Relaxed crystal structures

CaFeTeO6 (P312), relaxed in r2SCAN+U:
{"group": "P312", "cell": {"a": 5.108, "c": 5.048}, "sites": [["Ca", "1a", 0, 0, 0], ["Fe", "1d", "1/3", "2/3", 0.5], ["Te", "1f", "2/3", "1/3", 0.5], ["O", "6l", 0.3739, 0.0032, 0.7125]]}

Ca5ZnFe6Te6O36 (P3), relaxed in r2SCAN+U:
{"group": "P3", "cell": {"a": 8.834, "c": 9.876}, "sites": [["Zn", "1a", 0, 0, 0.0178], ["Ca", "1a", 0, 0, 0.5053], ["Ca", "1b", "1/3", "2/3", -0.0026], ["Ca", "1b", "1/3", "2/3", 0.5], ["Ca", "1c", "2/3", "1/3", 0.0005], ["Ca", "1c", "2/3", "1/3", 0.5037], ["Fe", "3d", 0.3341, 0.3357, 0.2474], ["Fe", "3d", 0.3319, 0.3332, 0.7574], ["Te", "3d", 0.3276, -0.003, 0.2457], ["Te", "3d", 0.33, -0.0003, 0.7564], ["O", "3d", 0.4733, 0.5559, 0.3622], ["O", "3d", 0.2362, 0.1064, 0.1303], ["O", "3d", 0.1291, 0.2443, 0.3522], ["O", "3d", 0.4153, 0.2106, 0.349], ["O", "3d", 0.2198, 0.4249, 0.145], ["O", "3d", 0.5416, 0.4598, 0.1415], ["O", "3d", 0.4726, 0.5544, 0.8705], ["O", "3d", 0.2508, 0.1148, 0.6392], ["O", "3d", 0.1223, 0.2355, 0.8617], ["O", "3d", 0.4176, 0.2129, 0.8598], ["O", "3d", 0.2168, 0.4222, 0.6542], ["O", "3d", 0.5401, 0.4589, 0.6497]]}

Ca7Fe8BTe8O48 (P1), relaxed in r2SCAN+U:
{"group": "P1", "cell": {"a": 10.207, "b": 10.211, "c": 10.091, "alpha": 89.92, "beta": 90.11, "gamma": 119.77}, "sites": [["B", "1a", 0.001, 0.0002, 0.1467], ["Ca", "1a", 0.505, -0.0003, -0.0055], ["Ca", "1a", -0.0005, 0.5065, -0.0063], ["Ca", "1a", 0.5008, 0.4946, -0.0068], ["Ca", "1a", 0.0041, 0.005, 0.5111], ["Ca", "1a", 0.5049, 0.0017, 0.5063], ["Ca", "1a", -0.0004, 0.5037, 0.5047], ["Ca", "1a", 0.4957, 0.4896, 0.5059], ["Fe", "1a", 0.1669, 0.3395, 0.2547], ["Fe", "1a", 0.6671, 0.3338, 0.2442], ["Fe", "1a", 0.1742, 0.8339, 0.2564], ["Fe", "1a", 0.6617, 0.8272, 0.2574], ["Fe", "1a", 0.1643, 0.3341, 0.7521], ["Fe", "1a", 0.6685, 0.3311, 0.7504], ["Fe", "1a", 0.1697, 0.8374, 0.7508], ["Fe", "1a", 0.665, 0.8264, 0.7513], ["Te", "1a", 0.3322, 0.1562, 0.2476], ["Te", "1a", 0.8442, 0.1753, 0.2466], ["Te", "1a", 0.3349, 0.6662, 0.2658], ["Te", "1a", 0.8262, 0.6691, 0.2475], ["Te", "1a", 0.3332, 0.1646, 0.7528], ["Te", "1a", 0.8351, 0.1638, 0.7477], ["Te", "1a", 0.3326, 0.6667, 0.7632], ["Te", "1a", 0.835, 0.666, 0.7395], ["O", "1a", 0.1433, 0.1306, 0.1499], ["O", "1a", 0.8705, 0.0125, 0.1496], ["O", "1a", 0.9894, 0.8579, 0.15], ["O", "1a", 0.1864, 0.5055, 0.368], ["O", "1a", 0.4956, 0.6776, 0.3688], ["O", "1a", 0.3223, 0.8147, 0.3688], ["O", "1a", 0.0091, 0.1957, 0.3574], ["O", "1a", 0.8073, 0.8141, 0.3585], ["O", "1a", 0.1883, 0.9922, 0.3588], ["O", "1a", 0.0117, 0.3258, 0.1462], ["O", "1a", 0.6763, 0.6878, 0.147], ["O", "1a", 0.315, 0.9886, 0.1477], ["O", "1a", 0.307, 0.3029, 0.3446], ["O", "1a", 0.6975, 1.0044, 0.3442], ["O", "1a", -0.0022, 0.6922, 0.3436], ["O", "1a", 0.3127, 0.4989, 0.1546], ["O", "1a", 0.5019, 0.8125, 0.1562], ["O", "1a", 0.1889, 0.689, 0.1553], ["O", "1a", 0.6858, 0.5061, 0.3521], ["O", "1a", 0.4952, 0.1801, 0.354], ["O", "1a", 0.8209, 0.3147, 0.3527], ["O", "1a", 0.7026, 0.1817, 0.1315], ["O", "1a", 0.819, 0.5216, 0.1314], ["O", "1a", 0.4796, 0.2986, 0.1335], ["O", "1a", 0.1816, -0.008, 0.8496], ["O", "1a", 0.693, 0.0031, 0.8564], ["O", "1a", 0.1845, 0.5041, 0.8653], ["O", "1a", 0.6888, 0.4978, 0.8493], ["O", "1a", 0.1977, 0.1875, 0.6374], ["O", "1a", 0.6875, 0.1877, 0.6451], ["O", "1a", 0.1896, 0.6897, 0.6515], ["O", "1a", 0.6797, 0.6806, 0.6403], ["O", "1a", 0.0063, 0.1926, 0.8512], ["O", "1a", 0.4922, 0.1789, 0.8618], ["O", "1a", -0.0036, 0.6862, 0.8512], ["O", "1a", 0.4956, 0.6798, 0.8656], ["O", "1a", -0.0002, 0.3157, 0.6429], ["O", "1a", 0.5028, 0.3096, 0.6469], ["O", "1a", -0.0063, 0.8127, 0.634], ["O", "1a", 0.4994, 0.8112, 0.6534], ["O", "1a", 0.3127, 0.3099, 0.8579], ["O", "1a", 0.8148, 0.314, 0.8523], ["O", "1a", 0.3177, 0.813, 0.8672], ["O", "1a", 0.8048, 0.8062, 0.8479], ["O", "1a", 0.3113, 0.4998, 0.6531], ["O", "1a", 0.8163, 0.505, 0.6335], ["O", "1a", 0.3189, 0.9993, 0.6459], ["O", "1a", 0.8141, 1.0063, 0.6353]]}

LiCa7Fe8Te8O48 (P1), relaxed in r2SCAN+U:
{"group": "P1", "cell": {"a": 10.081, "b": 10.374, "c": 10.086, "alpha": 88.86, "beta": 90.67, "gamma": 120.75}, "sites": [["Li", "1a", 0.0015, 0.0038, 0.0494], ["Ca", "1a", 0.504, 0.0042, 0.0027], ["Ca", "1a", -0.0057, 0.4973, 0.0026], ["Ca", "1a", 0.5012, 0.4984, 0.0016], ["Ca", "1a", -0.0003, 0.0011, 0.4981], ["Ca", "1a", 0.4996, -0.002, 0.4972], ["Ca", "1a", 0.0002, 0.501, 0.4978], ["Ca", "1a", 0.4968, 0.5018, 0.4981], ["Fe", "1a", 0.1687, 0.3327, 0.2482], ["Fe", "1a", 0.6672, 0.335, 0.2517], ["Fe", "1a", 0.1657, 0.8325, 0.2486], ["Fe", "1a", 0.6686, 0.8363, 0.2482], ["Fe", "1a", 0.1634, 0.3341, 0.7528], ["Fe", "1a", 0.6678, 0.3325, 0.7478], ["Fe", "1a", 0.1703, 0.8375, 0.7517], ["Fe", "1a", 0.6695, 0.8323, 0.7522], ["Te", "1a", 0.3277, 0.1622, 0.248], ["Te", "1a", 0.8309, 0.1657, 0.2504], ["Te", "1a", 0.3292, 0.6643, 0.2487], ["Te", "1a", 0.8284, 0.666, 0.2509], ["Te", "1a", 0.3291, 0.1657, 0.7495], ["Te", "1a", 0.828, 0.1618, 0.7482], ["Te", "1a", 0.331, 0.6665, 0.7564], ["Te", "1a", 0.8306, 0.6645, 0.7497], ["O", "1a", 0.1906, 0.0064, 0.3634], ["O", "1a", 0.6883, 0.008, 0.3615], ["O", "1a", 0.1918, 0.5076, 0.3634], ["O", "1a", 0.6873, 0.5074, 0.363], ["O", "1a", 0.1844, 0.1783, 0.1381], ["O", "1a", 0.6928, 0.1865, 0.1367], ["O", "1a", 0.186, 0.6802, 0.1376], ["O", "1a", 0.6862, 0.6812, 0.139], ["O", "1a", 0.0036, 0.1909, 0.3567], ["O", "1a", 0.5028, 0.1896, 0.355], ["O", "1a", 0.0016, 0.6893, 0.3563], ["O", "1a", 0.5043, 0.6928, 0.3548], ["O", "1a", 0.0049, 0.3157, 0.146], ["O", "1a", 0.502, 0.3117, 0.144], ["O", "1a", 0.0024, 0.8152, 0.146], ["O", "1a", 0.5017, 0.8146, 0.1437], ["O", "1a", 0.3163, 0.315, 0.3496], ["O", "1a", 0.8169, 0.3161, 0.3523], ["O", "1a", 0.3139, 0.8137, 0.3509], ["O", "1a", 0.816, 0.8164, 0.3523], ["O", "1a", 0.3177, 0.5019, 0.1476], ["O", "1a", 0.8146, 0.5015, 0.1499], ["O", "1a", 0.317, 1.0003, 0.1477], ["O", "1a", 0.8179, 1.0018, 0.1493], ["O", "1a", 0.1848, 0.9908, 0.8536], ["O", "1a", 0.6858, 0.0054, 0.8597], ["O", "1a", 0.1844, 0.5082, 0.8636], ["O", "1a", 0.692, 0.5061, 0.8623], ["O", "1a", 0.1892, 0.1833, 0.6372], ["O", "1a", 0.6867, 0.1823, 0.6371], ["O", "1a", 0.1879, 0.6953, 0.6473], ["O", "1a", 0.6888, 0.683, 0.6379], ["O", "1a", 0.0027, 0.1935, 0.8557], ["O", "1a", 0.4989, 0.187, 0.8556], ["O", "1a", 0.0075, 0.6923, 0.8543], ["O", "1a", 0.5003, 0.6876, 0.8612], ["O", "1a", 0.001, 0.3145, 0.6444], ["O", "1a", 0.5032, 0.3138, 0.6443], ["O", "1a", 0.0072, 0.8159, 0.6461], ["O", "1a", 0.502, 0.8129, 0.6486], ["O", "1a", 0.3128, 0.3103, 0.8536], ["O", "1a", 0.8121, 0.3135, 0.8494], ["O", "1a", 0.3156, 0.8193, 0.8542], ["O", "1a", 0.8136, 0.8139, 0.8503], ["O", "1a", 0.311, 0.5044, 0.65], ["O", "1a", 0.8197, 0.5045, 0.6468], ["O", "1a", 0.3148, 0.9986, 0.6483], ["O", "1a", 0.8176, 1.0024, 0.6463]]}

LiCa7Fe8Te8O48 (P1), relaxed in r2SCAN+U:
{"group": "P1", "cell": {"a": 8.904, "b": 10.159, "c": 11.314, "alpha": 95.27, "beta": 91.75, "gamma": 116.94}, "sites": [["Li", "1a", 0.9907, 0.982, 0.0334], ["Ca", "1a", 0.6264, 0.2516, 0.1276], ["Ca", "1a", 0.2502, 0.499, 0.2496], ["Ca", "1a", 0.875, 0.7503, 0.3746], ["Ca", "1a", 0.4974, -0.0019, 0.4978], ["Ca", "1a", 0.1188, 0.248, 0.6235], ["Ca", "1a", 0.7527, 0.5018, 0.7493], ["Ca", "1a", 0.372, 0.7485, 0.8747], ["Fe", "1a", 0.8986, 0.1258, 0.3106], ["Fe", "1a", 0.5197, 0.3747, 0.438], ["Fe", "1a", 0.1467, 0.6273, 0.5634], ["Fe", "1a", 0.7712, 0.8757, 0.6888], ["Fe", "1a", 0.3975, 0.1285, 0.8152], ["Fe", "1a", 0.0184, 0.3721, 0.9412], ["Fe", "1a", 0.6494, 0.6275, 0.0613], ["Fe", "1a", 0.2732, 0.8756, 0.1857], ["Te", "1a", 0.225, 0.1206, 0.3076], ["Te", "1a", 0.8501, 0.3713, 0.4366], ["Te", "1a", 0.4746, 0.621, 0.5617], ["Te", "1a", 0.0999, 0.8746, 0.688], ["Te", "1a", 0.7248, 0.1219, 0.8141], ["Te", "1a", 0.3519, 0.374, 0.9344], ["Te", "1a", 0.977, 0.6224, 0.0614], ["Te", "1a", 0.6026, 0.8714, 0.1851], ["O", "1a", 0.765, 0.166, 0.446], ["O", "1a", 0.3861, 0.4149, 0.5695], ["O", "1a", 0.0181, 0.67, 0.6988], ["O", "1a", 0.6343, 0.9164, 0.8196], ["O", "1a", 0.2787, 0.1627, 0.9356], ["O", "1a", 0.8936, 0.4162, 0.0723], ["O", "1a", 0.5156, 0.6651, 0.193], ["O", "1a", 0.1425, 0.916, 0.3202], ["O", "1a", 0.062, 0.112, 0.1932], ["O", "1a", 0.6903, 0.3682, 0.3218], ["O", "1a", 0.3148, 0.6188, 0.4467], ["O", "1a", 0.9407, 0.8717, 0.5717], ["O", "1a", 0.5484, 0.1159, 0.7047], ["O", "1a", 0.1867, 0.3621, 0.8208], ["O", "1a", 0.8156, 0.6132, 0.9455], ["O", "1a", 0.4427, 0.8673, 0.0697], ["O", "1a", 0.7721, 0.9174, 0.3148], ["O", "1a", 0.3959, 0.1678, 0.4387], ["O", "1a", 0.0214, 0.4196, 0.5663], ["O", "1a", 0.6453, 0.6662, 0.6902], ["O", "1a", 0.275, 0.9235, 0.8163], ["O", "1a", 0.8946, 0.1694, 0.9435], ["O", "1a", 0.5262, 0.4191, 0.0611], ["O", "1a", 0.15, 0.6684, 0.1893], ["O", "1a", 0.7333, 0.086, 0.1878], ["O", "1a", 0.3574, 0.3349, 0.3108], ["O", "1a", 0.9817, 0.5867, 0.4397], ["O", "1a", 0.6069, 0.8356, 0.564], ["O", "1a", 0.2349, 0.0897, 0.6907], ["O", "1a", 0.8517, 0.3342, 0.8133], ["O", "1a", 0.4827, 0.5857, 0.9337], ["O", "1a", 0.1089, 0.8358, 0.0619], ["O", "1a", 0.0706, 0.1401, 0.419], ["O", "1a", 0.6942, 0.3881, 0.547], ["O", "1a", 0.3194, 0.6402, 0.6716], ["O", "1a", 0.9424, 0.8926, 0.7955], ["O", "1a", 0.5665, 0.1409, 0.9231], ["O", "1a", 0.1998, 0.3827, 0.0472], ["O", "1a", 0.8226, 0.6389, 0.1717], ["O", "1a", 0.447, 0.8895, 0.2949], ["O", "1a", 0.9828, 0.3359, 0.3165], ["O", "1a", 0.606, 0.5835, 0.4412], ["O", "1a", 0.2316, 0.8375, 0.5676], ["O", "1a", 0.8477, 0.0875, 0.6888], ["O", "1a", 0.4829, 0.3327, 0.8127], ["O", "1a", 0.1082, 0.5795, 0.9421], ["O", "1a", 0.7361, 0.8334, 0.0656], ["O", "1a", 0.3596, 0.085, 0.1896]]}

LiCa7Fe8Te8O48 (P1), relaxed in r2SCAN+U:
{"group": "P1", "cell": {"a": 8.765, "b": 10.252, "c": 11.298, "alpha": 63.23, "beta": 90.28, "gamma": 90.43}, "sites": [["Li", "1a", 1.0059, 0.9802, 0.0523], ["Ca", "1a", 0.495, 0.243, 0.0038], ["Ca", "1a", 0.0101, 0.5011, 0.0016], ["Ca", "1a", 0.4968, 0.7563, 0.0007], ["Ca", "1a", 0.5104, 0.0008, 0.4968], ["Ca", "1a", -0.0049, 0.2619, 0.4969], ["Ca", "1a", 0.5055, 0.5011, 0.4976], ["Ca", "1a", -0.004, 0.7453, 0.4997], ["Fe", "1a", 0.8373, 0.1313, 0.2498], ["Fe", "1a", 0.3357, 0.3735, 0.2505], ["Fe", "1a", 0.8338, 0.6341, 0.2461], ["Fe", "1a", 0.3337, 0.8729, 0.251], ["Fe", "1a", 0.3317, 0.1284, 0.7496], ["Fe", "1a", 0.8294, 0.3681, 0.7562], ["Fe", "1a", 0.3367, 0.6271, 0.7487], ["Fe", "1a", 0.8379, 0.8722, 0.7498], ["Te", "1a", 0.1693, 0.116, 0.2631], ["Te", "1a", 0.6695, 0.3867, 0.2372], ["Te", "1a", 0.1697, 0.6258, 0.25], ["Te", "1a", 0.6717, 0.8803, 0.2475], ["Te", "1a", 0.6684, 0.1228, 0.7476], ["Te", "1a", 0.1674, 0.3719, 0.7549], ["Te", "1a", 0.6693, 0.6171, 0.7596], ["Te", "1a", 0.1703, 0.8819, 0.7399], ["O", "1a", 0.6892, 0.1765, 0.3475], ["O", "1a", 0.192, 0.4172, 0.3552], ["O", "1a", 0.6886, 0.668, 0.3502], ["O", "1a", 0.1771, 0.9113, 0.3652], ["O", "1a", 0.1932, 0.1606, 0.8545], ["O", "1a", 0.6736, 0.4129, 0.8643], ["O", "1a", 0.1891, 0.6739, 0.8487], ["O", "1a", 0.6846, 0.9176, 0.8536], ["O", "1a", -0.0002, 0.1122, 0.1524], ["O", "1a", 0.4954, 0.3632, 0.1423], ["O", "1a", -0.0028, 0.6189, 0.1448], ["O", "1a", 0.513, 0.8748, 0.1353], ["O", "1a", 0.4937, 0.1183, 0.643], ["O", "1a", 0.0106, 0.3651, 0.6427], ["O", "1a", 0.5024, 0.6147, 0.6466], ["O", "1a", 0.0024, 0.871, 0.6357], ["O", "1a", 0.8056, 0.9089, 0.3656], ["O", "1a", 0.3148, 0.1544, 0.3675], ["O", "1a", 0.8099, 0.4249, 0.3501], ["O", "1a", 0.3254, 0.6659, 0.3515], ["O", "1a", 0.3141, 0.9251, 0.8491], ["O", "1a", 0.8097, 0.1674, 0.8561], ["O", "1a", 0.3096, 0.4065, 0.8644], ["O", "1a", 0.8168, 0.6568, 0.8624], ["O", "1a", 0.6912, 0.0888, 0.1456], ["O", "1a", 0.1886, 0.3276, 0.1534], ["O", "1a", 0.676, 0.5915, 0.1348], ["O", "1a", 0.1875, 0.8382, 0.1489], ["O", "1a", 0.1866, 0.0944, 0.6441], ["O", "1a", 0.6853, 0.334, 0.6465], ["O", "1a", 0.1929, 0.5821, 0.6473], ["O", "1a", 0.6922, 0.8276, 0.6502], ["O", "1a", -0.003, 0.141, 0.3582], ["O", "1a", 0.5007, 0.3895, 0.3493], ["O", "1a", 0.0131, 0.6303, 0.363], ["O", "1a", 0.4989, 0.8837, 0.354], ["O", "1a", 0.4962, 0.1338, 0.8529], ["O", "1a", -0.001, 0.3805, 0.8597], ["O", "1a", 0.4955, 0.6408, 0.8541], ["O", "1a", -0.0003, 0.8871, 0.8473], ["O", "1a", 0.816, 0.3502, 0.1343], ["O", "1a", 0.3049, 0.5957, 0.1346], ["O", "1a", 0.8275, 0.8395, 0.1482], ["O", "1a", 0.3117, 0.0817, 0.1512], ["O", "1a", 0.3214, 0.3306, 0.6499], ["O", "1a", 0.8125, 0.5756, 0.6517], ["O", "1a", 0.3177, 0.8499, 0.6355], ["O", "1a", 0.807, 0.0934, 0.6347]]}
